Relaxed point defects in CdGa4Sb4Te (R3m)

Each is one defect in a periodic cell, named by the atoms that it adds and removes. Nearby atoms may have rearranged, and its site needn't be the most stable one. Unless it was free, the lattice is the bulk crystal's, which may come from another functional.

One Ga vacancy (Cd7Ga27Sb28Te7, charge -3), relaxed in r2SCAN:
69
Lattice="-8.7454 -7.5737 0 2.1863 -11.3606 0 0 -2.5246 18.1117" pbc="T T T"
Sb -6.571 -18.927 2.757
Sb -4.385 -15.142 2.765
Sb -2.195 -11.354 2.759
Sb -6.567 -11.348 2.762
Sb -4.391 -7.566 2.762
Sb -0.01 -7.566 2.762
Sb -2.19 -3.774 2.757
Ga -6.56 -16.42 3.67
Ga -4.367 -12.629 3.656
Ga 0.004 -12.627 3.668
Ga -6.564 -8.842 3.675
Ga -2.186 -8.843 3.654
Ga -4.365 -5.052 3.654
Ga 0.007 -5.055 3.656
Sb -6.564 -16.434 6.331
Sb -4.383 -12.616 6.319
Sb 0.016 -12.603 6.327
Sb -6.6 -8.811 6.336
Sb -2.194 -8.839 6.312
Sb -4.385 -5.042 6.312
Sb -0.001 -5.031 6.314
Ga -6.56 -13.914 7.183
Ga -2.162 -13.883 7.184
Ga -4.392 -10.089 7.188
Ga -2.178 -6.318 7.173
Ga -4.348 -17.665 7.303
Ga -0.012 -10.097 7.285
Ga 0.002 -2.548 7.307
Sb -6.542 -13.903 9.846
Sb -2.168 -13.865 9.847
Sb -2.178 -6.314 9.833
Sb -4.606 -17.798 9.938
Sb 0.209 -10.235 9.922
Sb -4.414 -10.082 9.852
Sb -0.012 -2.236 9.938
Ga -4.321 -15.255 10.596
Ga -6.674 -11.349 10.587
Ga -2.126 -11.292 10.595
Ga 0.002 -7.685 10.592
Ga -4.443 -7.508 10.595
Ga -2.065 -3.765 10.592
Sb -6.555 -18.929 13.012
Sb -4.391 -15.156 13.306
Sb -2.162 -11.373 13.305
Sb -6.561 -11.332 13.3
Sb -4.39 -7.581 13.304
Sb 0.032 -7.588 13.303
Sb -2.182 -3.763 13.305
Ga -6.537 -16.544 14.14
Ga -2.17 -16.419 14.138
Ga -4.365 -12.632 14.133
Ga 0.125 -12.578 14.134
Ga -6.649 -8.785 14.133
Ga -2.169 -8.846 14.13
Ga 0.015 -5.064 14.132
Te -6.563 -16.392 16.835
Te -2.194 -16.406 16.83
Te -4.377 -12.614 16.824
Te -0.008 -12.617 16.831
Te -6.556 -8.829 16.832
Te -2.184 -8.833 16.824
Te -0.005 -5.038 16.824
Cd -6.56 -21.444 18.087
Cd -4.386 -17.672 18.093
Cd -6.562 -13.874 18.091
Cd -2.187 -13.88 18.089
Cd -4.371 -10.091 18.092
Cd 0.009 -10.1 18.092
Cd -2.185 -6.309 18.087

One Ga vacancy (Cd7Ga27Sb28Te7, charge -2, atomic moments summing to 0.5 μB), relaxed in r2SCAN:
69
Lattice="-8.7454 -7.5737 0 2.1863 -11.3606 0 0 -2.5246 18.1117" pbc="T T T"
Sb -6.576 -18.927 2.753
Sb -4.387 -15.143 2.764
Sb -2.197 -11.353 2.752
Sb -6.567 -11.35 2.751
Sb -4.388 -7.567 2.755
Sb -0.01 -7.566 2.763
Sb -2.197 -3.776 2.756
Ga -4.37 -12.63 3.643
Ga -6.564 -8.841 3.642
Ga -2.186 -8.843 3.643
Ga -4.372 -5.058 3.646
Ga 0.005 -5.05 3.637
Ga -6.562 -16.42 3.662
Ga -0.002 -12.628 3.651
Sb -6.574 -16.436 6.325
Sb -4.386 -12.617 6.31
Sb 0 -12.6 6.312
Sb -6.59 -8.817 6.302
Sb -2.196 -8.838 6.304
Sb -4.388 -5.046 6.311
Sb -0.003 -5.037 6.301
Ga -6.563 -13.912 7.174
Ga -2.174 -13.888 7.177
Ga -4.393 -10.09 7.178
Ga -2.181 -6.317 7.169
Ga -0.002 -2.534 7.241
Ga -4.362 -17.681 7.269
Ga -0.022 -10.099 7.281
Sb -6.571 -13.898 9.837
Sb -2.2 -13.885 9.843
Sb -4.382 -10.07 9.844
Sb -2.148 -6.292 9.831
Sb -4.583 -17.828 9.91
Sb 0.22 -10.267 9.913
Sb 0.012 -2.289 9.876
Ga -4.38 -15.248 10.643
Ga -6.623 -11.32 10.637
Ga -2.127 -11.3 10.618
Ga -0.003 -7.695 10.632
Ga -4.423 -7.494 10.627
Ga -2.107 -3.728 10.645
Sb -6.545 -18.924 13.011
Sb -4.395 -15.161 13.331
Sb -2.156 -11.374 13.315
Sb -6.555 -11.326 13.327
Sb -4.383 -7.582 13.321
Sb 0.037 -7.594 13.322
Sb -2.174 -3.756 13.332
Ga -4.359 -12.629 14.147
Ga 0.132 -12.565 14.148
Ga -2.167 -8.849 14.146
Ga 0.02 -5.065 14.145
Ga -6.54 -16.55 14.161
Ga -2.169 -16.419 14.15
Ga -6.65 -8.773 14.152
Te -6.561 -16.395 16.84
Te -2.19 -16.401 16.831
Te -4.376 -12.612 16.824
Te -0.003 -12.609 16.832
Te -6.555 -8.827 16.836
Te -2.181 -8.831 16.827
Te -0.005 -5.036 16.825
Cd -6.56 -21.441 18.085
Cd -4.38 -17.67 18.094
Cd -6.562 -13.874 18.083
Cd -2.183 -13.876 18.083
Cd -4.368 -10.088 18.089
Cd 0.009 -10.096 18.096
Cd -2.186 -6.309 18.087

One interstitial Te atom (Cd7Ga28Sb28Te8, charge -2), relaxed in r2SCAN:
71
Lattice="-8.7454 -7.5737 0 2.1863 -11.3606 0 0 -2.5246 18.1117" pbc="T T T"
Cd -4.343 -7.593 0.029
Cd -6.571 -11.378 0.063
Sb 0.009 -0.492 2.534
Sb -0.108 -7.378 2.608
Sb -4.22 -15.041 2.658
Sb -2.032 -11.248 2.726
Sb -2.359 -3.864 2.709
Sb -6.492 -11.531 2.806
Sb -4.384 -7.665 2.784
Ga -0.037 -12.782 3.613
Ga -4.122 -12.578 3.603
Ga -6.504 -9.042 3.594
Ga -0.124 -4.944 3.601
Ga -2.096 -8.784 3.653
Ga -4.449 -5.176 3.655
Ga -6.552 -15.275 3.824
Te -6.806 -17.689 4.73
Ga -6.526 -14.097 5.968
Sb -0.004 -12.71 6.307
Sb -4.33 -12.631 6.252
Sb -2.167 -8.869 6.313
Sb -6.578 -8.846 6.274
Sb -4.39 -5.102 6.318
Sb -0.006 -5.072 6.258
Ga -4.367 -17.707 7.238
Ga -2.186 -13.945 7.168
Ga 0.026 -10.169 7.164
Ga -4.388 -10.125 7.156
Ga -2.164 -6.353 7.158
Ga 0.034 -2.582 7.17
Sb -6.542 -16.204 7.545
Sb -6.531 -13.858 9.69
Sb -2.2 -13.942 9.842
Sb -2.126 -6.355 9.835
Sb 0.045 -2.545 9.841
Sb -4.275 -17.737 9.931
Sb -0.071 -10.168 9.892
Sb -4.385 -10.139 9.85
Ga -2.146 -3.824 10.644
Ga -6.539 -18.951 10.66
Ga -4.423 -15.17 10.677
Ga -2.22 -11.438 10.732
Ga -4.283 -7.639 10.732
Ga 0.123 -7.605 10.656
Ga -6.53 -11.448 10.771
Sb -6.522 -18.945 13.334
Sb -4.349 -15.147 13.341
Sb 0.024 -7.599 13.323
Sb -2.132 -3.8 13.318
Sb -2.208 -11.4 13.387
Sb -6.533 -11.342 13.422
Sb -4.327 -7.596 13.379
Ga -2.136 -16.412 14.142
Ga 0.039 -12.642 14.142
Ga -6.518 -16.431 14.161
Ga -2.142 -8.871 14.188
Ga -6.518 -8.838 14.242
Ga 0.047 -5.103 14.196
Ga -4.367 -12.661 14.26
Te -6.531 -16.383 16.807
Te -2.13 -16.351 16.785
Te -0.003 -12.574 16.789
Te -2.214 -8.825 16.821
Te 0.02 -5.061 16.843
Te -4.387 -12.642 16.905
Te -6.5 -8.779 16.888
Cd -6.561 -21.402 17.952
Cd -4.303 -17.582 18.038
Cd 0.004 -10.036 17.997
Cd -2.141 -13.859 18.092
Cd -2.189 -6.306 18.079

One interstitial Te atom (Cd7Ga28Sb28Te8, charge -1, atomic moments summing to 0.5 μB), relaxed in r2SCAN:
71
Lattice="-8.7454 -7.5737 0 2.1863 -11.3606 0 0 -2.5246 18.1117" pbc="T T T"
Cd -4.354 -7.595 0.039
Cd -6.566 -11.36 0.07
Sb -4.203 -15.02 2.635
Sb -0.129 -7.288 2.552
Sb 0.021 -0.468 2.601
Sb -2.029 -11.211 2.697
Sb -2.374 -3.808 2.72
Sb -6.49 -11.476 2.819
Sb -4.361 -7.639 2.796
Ga -0.066 -12.735 3.644
Ga -4.11 -12.547 3.578
Ga -6.472 -8.99 3.628
Ga -2.053 -8.754 3.629
Ga -0.137 -4.878 3.594
Ga -6.567 -15.203 3.728
Ga -4.448 -5.156 3.656
Te 1.767 -10.012 4.683
Ga -6.525 -14 5.857
Sb -4.31 -12.589 6.23
Sb -0.002 -12.634 6.341
Sb -6.584 -8.787 6.296
Sb -2.144 -8.825 6.297
Sb -4.375 -5.064 6.323
Sb -0.018 -5.024 6.253
Ga -4.367 -10.08 7.117
Ga -2.179 -13.91 7.172
Ga -2.155 -6.326 7.16
Ga 0.024 -2.536 7.159
Ga -4.311 -17.67 7.31
Ga -0.007 -10.116 7.289
Sb -6.512 -16.129 7.404
Sb -6.544 -14.074 9.721
Sb -2.201 -13.99 9.843
Sb -4.358 -10.188 9.808
Sb -2.135 -6.394 9.836
Sb 0.031 -2.589 9.823
Sb -4.27 -17.793 9.96
Sb -0.068 -10.221 9.963
Ga -6.529 -11.519 10.638
Ga -6.525 -19.013 10.702
Ga -4.377 -15.249 10.733
Ga -4.274 -7.704 10.738
Ga 0.059 -7.676 10.733
Ga -2.152 -3.868 10.657
Ga -2.225 -11.505 10.751
Sb -6.535 -11.416 13.333
Sb -2.136 -3.827 13.325
Sb -6.52 -18.979 13.363
Sb -4.343 -15.182 13.376
Sb -2.206 -11.429 13.401
Sb -4.332 -7.627 13.379
Sb 0.015 -7.628 13.382
Ga -6.516 -16.462 14.19
Ga -2.131 -16.445 14.157
Ga 0.038 -12.673 14.155
Ga -6.515 -8.907 14.203
Ga -2.161 -8.902 14.207
Ga 0.045 -5.116 14.206
Ga -4.372 -12.686 14.253
Te -6.51 -16.374 16.827
Te -2.128 -16.353 16.789
Te 0.016 -12.585 16.797
Te -2.234 -8.817 16.83
Te -4.395 -12.632 16.893
Te -6.503 -8.821 16.854
Te 0.025 -5.045 16.857
Cd 0.002 -10.029 17.944
Cd -6.545 -21.397 18.001
Cd -4.293 -17.624 18.012
Cd -2.148 -13.844 18.062
Cd -2.186 -6.293 18.083

One interstitial Sb atom (Cd7Ga28Sb29Te7, charge +1), loosely relaxed in r2SCAN:
71
Lattice="-8.7454 -7.5737 0 2.1863 -11.3606 0 0 -2.5246 18.1117" pbc="T T T"
Cd -4.347 -15.065 0.049
Cd -2.182 -11.363 0.004
Cd -2.218 -3.795 0.038
Sb -5.412 -17.97 2.222
Sb -0.121 -1.493 2.288
Sb -6.569 -11.391 2.725
Sb -4.284 -7.564 2.698
Sb 0.007 -7.482 2.742
Sb -4.346 -14.87 2.834
Sb -2.094 -11.254 2.773
Sb -2.371 -3.898 2.818
Ga -6.536 -16.145 3.717
Ga -0.136 -12.75 3.741
Ga -4.258 -12.421 3.733
Ga -6.354 -8.882 3.687
Ga -2.095 -8.774 3.673
Ga -4.518 -5.101 3.684
Ga -0.064 -5.013 3.655
Sb -6.566 -16.36 6.336
Sb -6.587 -8.77 6.322
Sb -2.187 -8.771 6.318
Sb -4.404 -5.012 6.327
Sb -0.004 -4.997 6.305
Sb -0.012 -12.581 6.353
Sb -4.366 -12.537 6.363
Ga -4.374 -17.627 7.199
Ga -2.187 -13.856 7.186
Ga -6.55 -13.838 7.163
Ga -0.004 -10.057 7.164
Ga -4.366 -10.028 7.185
Ga -2.18 -6.262 7.16
Ga -0.002 -2.503 7.171
Sb -4.378 -17.643 9.85
Sb -6.553 -13.851 9.823
Sb -2.186 -13.872 9.843
Sb -4.369 -10.051 9.838
Sb 0.002 -10.085 9.818
Sb -2.169 -6.271 9.815
Sb 0.009 -2.495 9.83
Ga -6.551 -18.926 10.691
Ga -4.364 -15.133 10.701
Ga -2.175 -11.352 10.68
Ga -6.538 -11.343 10.688
Ga 0.022 -7.574 10.658
Ga -4.341 -7.536 10.67
Ga -2.165 -3.769 10.693
Sb -6.538 -18.926 13.348
Sb -6.531 -11.349 13.345
Sb -2.166 -11.347 13.347
Sb 0.027 -7.587 13.318
Sb -4.325 -7.543 13.323
Sb -4.35 -15.142 13.365
Sb -2.164 -3.772 13.353
Ga -6.496 -8.821 14.118
Ga 0.034 -5.078 14.126
Ga -6.523 -16.42 14.192
Ga -2.145 -16.41 14.199
Ga -4.338 -12.629 14.188
Ga 0.033 -12.622 14.19
Ga -2.148 -8.836 14.182
Te -6.488 -8.717 16.746
Te -6.536 -16.391 16.842
Te -4.352 -12.607 16.842
Te -0.039 -12.563 16.846
Te -2.174 -8.805 16.832
Te -0.029 -5.116 16.762
Te -2.167 -16.384 16.853
Cd -8.705 -10.089 17.734
Cd -6.547 -13.855 18.043
Cd -4.373 -10.074 18.021
Cd 0.018 -10.035 18.086

One interstitial Sb atom (Cd7Ga28Sb29Te7, charge +3), relaxed in r2SCAN:
71
Lattice="-8.7454 -7.5737 0 2.1863 -11.3606 0 0 -2.5246 18.1117" pbc="T T T"
Cd -2.332 -11.448 0.014
Cd -0.037 -7.592 0.015
Sb -6.576 -8.805 1.092
Sb -4.449 -15.068 2.745
Sb -2.266 -3.786 2.743
Sb -6.604 -11.391 2.784
Sb -2.173 -11.341 2.758
Sb 2.099 -11.3 2.833
Sb -4.364 -7.512 2.815
Sb -0.043 -7.539 2.767
Ga -6.577 -16.316 3.693
Ga -0.055 -12.692 3.684
Ga -4.307 -12.589 3.68
Ga -2.155 -8.877 3.688
Ga -0.125 -5.053 3.677
Ga -4.473 -4.94 3.676
Ga -6.584 -8.824 3.92
Sb -6.609 -16.391 6.339
Sb -4.414 -12.598 6.32
Sb -0.032 -12.594 6.33
Sb -2.223 -8.813 6.334
Sb -4.416 -5.025 6.321
Sb -0.036 -5.028 6.321
Sb -6.601 -8.814 6.524
Ga -4.403 -17.608 7.22
Ga -6.584 -13.871 7.167
Ga -2.208 -13.87 7.173
Ga -4.357 -10.113 7.218
Ga -0.027 -10.093 7.198
Ga -2.22 -6.299 7.167
Ga -0.075 -2.545 7.219
Sb -6.588 -13.859 9.822
Sb -2.211 -13.861 9.837
Sb -2.228 -6.291 9.827
Sb -4.402 -17.635 9.875
Sb -4.399 -10.077 9.865
Sb -0.034 -10.077 9.858
Sb -0.04 -2.511 9.867
Ga -6.575 -18.932 10.689
Ga -4.39 -15.11 10.697
Ga -6.577 -11.356 10.68
Ga -2.212 -11.355 10.698
Ga -4.394 -7.567 10.701
Ga -0.02 -7.55 10.663
Ga -2.209 -3.793 10.702
Sb -6.585 -11.349 13.347
Sb -0.018 -7.543 13.333
Sb -6.576 -18.932 13.361
Sb -4.39 -15.122 13.37
Sb -2.223 -11.349 13.363
Sb -4.403 -7.56 13.372
Sb -2.21 -3.783 13.373
Ga -6.573 -16.412 14.123
Ga -2.187 -8.829 14.132
Ga -2.203 -16.41 14.184
Ga -4.401 -12.613 14.193
Ga -0.02 -12.625 14.151
Ga -6.567 -8.854 14.188
Ga -0.001 -5.041 14.188
Te -6.572 -16.604 16.775
Te -2.245 -16.429 16.833
Te -0.262 -12.58 16.806
Te -2.029 -8.658 16.782
Te -4.442 -12.565 16.897
Te -6.564 -8.888 16.892
Te 0.025 -4.968 16.887
Cd -6.595 -14.187 17.993
Cd 1.897 -13.679 18.032
Cd -4.083 -9.911 18.02
Cd -4.357 -17.716 18.109
Cd -2.207 -6.175 18.103

One interstitial Sb atom (Cd7Ga28Sb29Te7, charge -1), loosely relaxed in r2SCAN:
71
Lattice="-8.7454 -7.5737 0 2.1863 -11.3606 0 0 -2.5246 18.1117" pbc="T T T"
Cd -2.187 -11.37 0.012
Cd -4.363 -7.524 0.019
Cd -4.379 -15.145 0.123
Cd -2.176 -3.678 0.131
Sb -0.568 -1.418 2.014
Sb -5.431 -18.175 2.375
Sb -6.728 -11.181 2.718
Sb -2.23 -11.256 2.781
Sb -4.101 -7.652 2.783
Sb 0.152 -7.506 2.761
Sb -4.247 -14.86 2.882
Sb -2.398 -4.002 2.895
Ga -4.465 -12.34 3.646
Ga -0.05 -5.008 3.629
Ga -6.388 -16.182 3.7
Ga -0.322 -12.811 3.663
Ga -1.919 -8.794 3.668
Ga -6.334 -8.724 3.676
Ga -4.519 -5.213 3.698
Sb -6.529 -16.363 6.333
Sb -4.355 -12.553 6.311
Sb 0.016 -12.602 6.276
Sb -6.527 -8.778 6.326
Sb -2.129 -8.798 6.314
Sb -4.378 -5.039 6.341
Sb 0.036 -5.017 6.299
Ga -2.166 -13.857 7.145
Ga 0.047 -10.098 7.145
Ga 0.04 -2.506 7.138
Ga -4.352 -17.644 7.223
Ga -6.511 -13.849 7.183
Ga -4.328 -10.055 7.162
Ga -2.142 -6.285 7.157
Sb -2.172 -13.868 9.814
Sb -6.526 -13.848 9.84
Sb 0.033 -10.104 9.802
Sb -4.339 -10.043 9.811
Sb -2.152 -6.284 9.819
Sb 0.021 -2.492 9.811
Sb -4.355 -17.643 9.874
Ga 0.045 -7.594 10.643
Ga -6.523 -18.931 10.712
Ga -4.335 -15.129 10.718
Ga -6.511 -11.323 10.67
Ga -2.165 -11.347 10.661
Ga -4.325 -7.544 10.708
Ga -2.158 -3.769 10.679
Sb -6.505 -11.322 13.321
Sb -2.171 -11.335 13.318
Sb 0.051 -7.622 13.287
Sb -2.141 -3.771 13.33
Sb -6.503 -18.928 13.368
Sb -4.321 -15.134 13.384
Sb -4.323 -7.549 13.367
Ga 0.079 -5.106 14.029
Ga 0.028 -12.601 14.136
Ga -6.497 -16.42 14.22
Ga -2.114 -16.403 14.233
Ga -4.332 -12.613 14.203
Ga -6.484 -8.827 14.238
Ga -2.133 -8.833 14.213
Te -0.051 -5.105 16.612
Te -0.161 -12.457 16.756
Te -6.515 -16.354 16.872
Te -2.2 -16.409 16.881
Te -4.37 -12.568 16.85
Te -6.595 -8.812 16.866
Te -2.21 -8.729 16.858
Cd 1.952 -13.88 17.747
Cd -6.622 -13.765 18.044
Cd -0.003 -9.968 18.103

One interstitial Sb atom (Cd7Ga28Sb29Te7, charge -3), relaxed in r2SCAN:
71
Lattice="-8.7454 -7.5737 0 2.1863 -11.3606 0 0 -2.5246 18.1117" pbc="T T T"
Cd -4.402 -15.243 0.024
Cd -2.14 -3.894 0.041
Cd -0.071 -7.622 0.056
Sb -6.556 -18.93 2.74
Sb -6.58 -11.356 2.722
Sb -2.223 -11.351 2.735
Sb -4.391 -7.573 2.741
Sb -4.398 -15.154 2.788
Sb -0.027 -7.6 2.815
Sb -2.216 -3.8 2.792
Ga -4.39 -12.63 3.611
Ga 0.006 -12.611 3.569
Ga -6.558 -8.853 3.639
Ga -0.005 -5.054 3.615
Ga -6.558 -16.434 3.674
Ga -2.218 -8.853 3.657
Ga -4.394 -5.08 3.667
Sb 0.034 -12.58 6.207
Sb -6.539 -16.417 6.329
Sb -4.372 -12.615 6.257
Sb -6.572 -8.828 6.308
Sb -2.227 -8.844 6.303
Sb -4.409 -5.069 6.322
Sb -0.017 -5.041 6.256
Ga -2.118 -13.861 7.028
Ga -6.567 -13.867 7.107
Ga -0.005 -10.079 7.14
Ga -4.391 -10.128 7.191
Ga -2.182 -6.321 7.151
Ga -0.005 -2.533 7.154
Ga -4.375 -17.708 7.338
Sb -2.153 -13.827 9.649
Sb -6.617 -13.783 9.744
Sb -4.395 -10.098 9.847
Sb -0.027 -10.077 9.79
Sb -2.173 -6.325 9.807
Sb -0.058 -2.52 9.823
Sb -4.397 -17.648 10.044
Ga -4.398 -14.986 10.507
Ga -2.176 -11.371 10.717
Ga 0.046 -7.573 10.655
Ga -2.243 -3.81 10.66
Ga -6.653 -18.961 10.754
Ga -6.597 -11.304 10.756
Ga -4.307 -7.592 10.784
Sb -3.558 -14.33 12.859
Sb 0.338 -7.442 13.305
Sb -2.383 -4.077 13.337
Sb -4.362 -16.988 13.428
Sb 1.718 -11.629 13.373
Sb -2.123 -11.312 13.4
Sb -6.712 -11.016 13.397
Sb -4.069 -8.132 13.368
Ga -4.529 -12.26 14.088
Ga -1.692 -8.831 14.138
Ga 0.013 -4.937 14.134
Ga -0.303 -12.995 14.22
Ga -6.681 -8.369 14.246
Ga -6.737 -16.752 14.339
Ga -4.163 -5.726 14.433
Te -4.39 -12.658 16.76
Te -2.157 -8.882 16.812
Te -0.036 -5.091 16.815
Te -0.019 -12.677 16.861
Te -6.569 -8.9 16.905
Te -6.623 -16.468 16.972
Te -2.158 -16.505 17.015
Cd -6.56 -13.859 18.054
Cd -2.217 -13.888 18.075
Cd -4.351 -10.174 18.07
Cd -0.011 -2.586 18.09

One interstitial Sb atom (Cd7Ga28Sb29Te7, charge +2, atomic moments summing to 0.5 μB), loosely relaxed in r2SCAN:
71
Lattice="-8.7454 -7.5737 0 2.1863 -11.3606 0 0 -2.5246 18.1117" pbc="T T T"
Cd -6.596 -11.454 0.005
Cd -2.353 -11.399 0.001
Cd 0.008 -7.513 0.019
Cd -2.194 -3.6 0.013
Sb -6.602 -8.436 1.094
Sb -4.417 -15.158 2.75
Sb -6.588 -11.473 2.834
Sb -2.219 -11.417 2.761
Sb -4.315 -7.568 2.832
Sb -0.042 -7.595 2.776
Sb -2.219 -3.846 2.764
Sb 2.064 -11.346 2.856
Ga -6.571 -16.373 3.683
Ga -4.351 -12.687 3.696
Ga -0.095 -12.749 3.689
Ga -2.128 -8.956 3.688
Ga -0.056 -5.113 3.699
Ga -4.429 -5.014 3.673
Ga -6.567 -8.971 3.861
Sb -6.602 -16.406 6.332
Sb -4.402 -12.632 6.336
Sb -0.042 -12.616 6.335
Sb -2.221 -8.836 6.332
Sb -0.04 -5.055 6.341
Sb -4.405 -5.037 6.325
Sb -6.6 -8.821 6.47
Ga -4.396 -17.626 7.207
Ga -6.581 -13.893 7.175
Ga -2.209 -13.891 7.203
Ga -4.368 -10.131 7.194
Ga -0.025 -10.104 7.184
Ga -2.218 -6.321 7.176
Ga -0.064 -2.554 7.202
Sb -6.586 -13.87 9.826
Sb -4.407 -10.084 9.845
Sb -0.038 -10.082 9.839
Sb -2.222 -6.302 9.83
Sb -4.403 -17.641 9.863
Sb -2.214 -13.874 9.858
Sb -0.041 -2.512 9.856
Ga -6.585 -18.928 10.677
Ga -4.394 -15.125 10.713
Ga -6.582 -11.365 10.675
Ga -2.216 -11.356 10.687
Ga -4.392 -7.571 10.686
Ga -0.015 -7.562 10.67
Ga -2.207 -3.798 10.704
Sb -6.59 -18.918 13.342
Sb -6.589 -11.349 13.337
Sb -2.223 -11.345 13.348
Sb -4.397 -7.555 13.348
Sb -0.016 -7.545 13.336
Sb -4.397 -15.128 13.38
Sb -2.216 -3.784 13.369
Ga -0.022 -12.623 14.142
Ga -6.575 -8.833 14.131
Ga -2.189 -8.826 14.133
Ga -6.578 -16.41 14.167
Ga -2.205 -16.412 14.195
Ga -4.396 -12.61 14.197
Ga -0.012 -5.038 14.195
Te -6.553 -16.432 16.826
Te -2.249 -16.403 16.846
Te -0.282 -12.501 16.794
Te -6.59 -8.835 16.805
Te -2.021 -8.608 16.78
Te -4.441 -12.5 16.876
Te 0.008 -4.911 16.871
Cd 1.833 -13.646 18.028
Cd -4.063 -9.872 18.018
Cd -4.385 -17.7 18.102

Cd in place of one Te atom (Cd8Ga28Sb28Te6, charge -2), relaxed in r2SCAN:
70
Lattice="-8.7454 -7.5737 0 2.1863 -11.3606 0 0 -2.5246 18.1117" pbc="T T T"
Cd 0.132 -6.761 0.039
Cd -4.218 -14.787 0.079
Cd -6.909 -12.059 0.171
Sb -6.55 -18.916 2.681
Sb -2.182 -11.341 2.695
Sb -4.38 -7.597 2.688
Sb -0.024 -7.584 2.739
Sb -2.151 -3.811 2.718
Sb -4.306 -15.151 2.818
Sb -6.554 -11.367 2.835
Ga 0.023 -12.63 3.547
Ga -6.547 -16.408 3.585
Ga -4.335 -12.634 3.647
Ga -2.186 -8.853 3.619
Ga -6.554 -8.83 3.605
Ga -4.315 -5.098 3.614
Ga 0.025 -5.102 3.673
Sb 0.008 -12.604 6.233
Sb -6.572 -16.4 6.266
Sb -4.354 -12.608 6.314
Sb -6.569 -8.828 6.276
Sb -2.214 -8.831 6.297
Sb -4.354 -5.058 6.284
Sb -0.019 -5.065 6.315
Ga -4.368 -17.673 7.129
Ga -2.143 -13.893 7.129
Ga -0.007 -10.102 7.148
Ga -0.001 -2.547 7.112
Ga -6.544 -13.889 7.158
Ga -4.376 -10.101 7.186
Ga -2.189 -6.326 7.189
Sb -4.392 -17.673 9.787
Sb -6.564 -13.9 9.828
Sb -2.164 -13.884 9.791
Sb -0.022 -10.103 9.82
Sb -2.222 -6.306 9.84
Sb -0.003 -2.566 9.768
Sb -4.39 -10.096 9.855
Ga -6.56 -19 10.607
Ga -4.332 -15.158 10.658
Ga -6.561 -11.389 10.718
Ga -2.191 -11.39 10.722
Ga -4.397 -7.575 10.717
Ga -0.026 -7.58 10.697
Ga -2.172 -3.786 10.724
Sb -6.571 -18.946 13.234
Sb -4.425 -15.2 13.294
Sb -0.034 -7.599 13.339
Sb -0.006 -15.119 13.402
Sb -6.579 -11.376 13.393
Sb -2.229 -11.399 13.402
Sb -4.417 -7.568 13.379
Ga -6.599 -16.483 14.181
Ga -2.201 -16.396 14.209
Ga -2.22 -8.863 14.197
Ga -6.599 -8.843 14.232
Ga -0.013 -5.094 14.242
Ga -4.409 -12.727 14.256
Ga 0.038 -12.579 14.251
Cd -6.239 -16.696 16.624
Te -1.947 -16.206 16.849
Te -2.392 -8.953 16.835
Te -4.649 -13.004 16.91
Te 0.123 -12.146 16.895
Te -6.518 -8.656 16.882
Te 0.113 -5.037 16.89
Cd 2.166 -13.784 17.973
Cd -2.085 -13.591 17.993
Cd -4.591 -10.39 17.997
Cd -2.104 -6.394 18.022

Cd in place of one Te atom (Cd8Ga28Sb28Te6, charge -1, atomic moments summing to 0.5 μB), relaxed in r2SCAN:
70
Lattice="-8.7454 -7.5737 0 2.1863 -11.3606 0 0 -2.5246 18.1117" pbc="T T T"
Cd -4.217 -14.957 0.079
Cd 0.171 -6.896 0.111
Cd -6.926 -12 0.16
Sb -6.559 -18.914 2.699
Sb -2.188 -11.332 2.698
Sb -4.393 -7.578 2.702
Sb -2.171 -3.793 2.717
Sb -4.351 -15.138 2.823
Sb -6.572 -11.356 2.833
Sb -0.035 -7.565 2.805
Ga -6.563 -16.418 3.614
Ga -4.346 -12.612 3.638
Ga 0.013 -12.622 3.555
Ga -6.561 -8.824 3.612
Ga -2.21 -8.85 3.624
Ga -4.332 -5.074 3.609
Ga 0.006 -5.071 3.688
Sb 0.009 -12.602 6.233
Sb -6.567 -16.404 6.289
Sb -4.357 -12.608 6.306
Sb -6.567 -8.829 6.28
Sb -2.211 -8.824 6.297
Sb -4.361 -5.051 6.281
Sb -0.023 -5.054 6.324
Ga -4.358 -17.679 7.138
Ga -2.143 -13.886 7.117
Ga -0.009 -10.103 7.148
Ga 0 -2.539 7.119
Ga -6.547 -13.885 7.152
Ga -4.372 -10.101 7.175
Ga -2.191 -6.322 7.185
Sb -4.372 -17.678 9.795
Sb -6.562 -13.896 9.819
Sb -2.154 -13.881 9.78
Sb -4.381 -10.1 9.846
Sb -0.02 -10.104 9.818
Sb -2.206 -6.308 9.846
Sb 0.006 -2.563 9.773
Ga -6.554 -18.994 10.592
Ga -4.324 -15.151 10.619
Ga -6.55 -11.389 10.709
Ga -2.187 -11.393 10.718
Ga -4.376 -7.584 10.715
Ga -0.008 -7.588 10.701
Ga -2.165 -3.788 10.716
Sb -6.557 -18.957 13.22
Sb -4.375 -15.17 13.256
Sb -6.565 -11.377 13.385
Sb -2.215 -11.398 13.405
Sb -4.379 -7.575 13.384
Sb 0.021 -7.619 13.354
Sb -2.171 -3.766 13.4
Ga -6.494 -16.493 14.131
Ga -2.186 -16.4 14.187
Ga 0.048 -12.588 14.244
Ga -2.176 -8.867 14.209
Ga -6.579 -8.843 14.195
Ga 0.007 -5.108 14.22
Ga -4.397 -12.712 14.252
Cd -6.314 -16.661 16.602
Te -2.082 -16.192 16.84
Te -4.663 -12.93 16.907
Te 0.119 -12.203 16.898
Te -2.311 -8.933 16.865
Te -6.568 -8.702 16.856
Te 0.056 -5.077 16.877
Cd 2.145 -13.842 18.011
Cd -2.128 -13.569 18.009
Cd -4.544 -10.315 18.017
Cd -2.206 -6.348 18.022
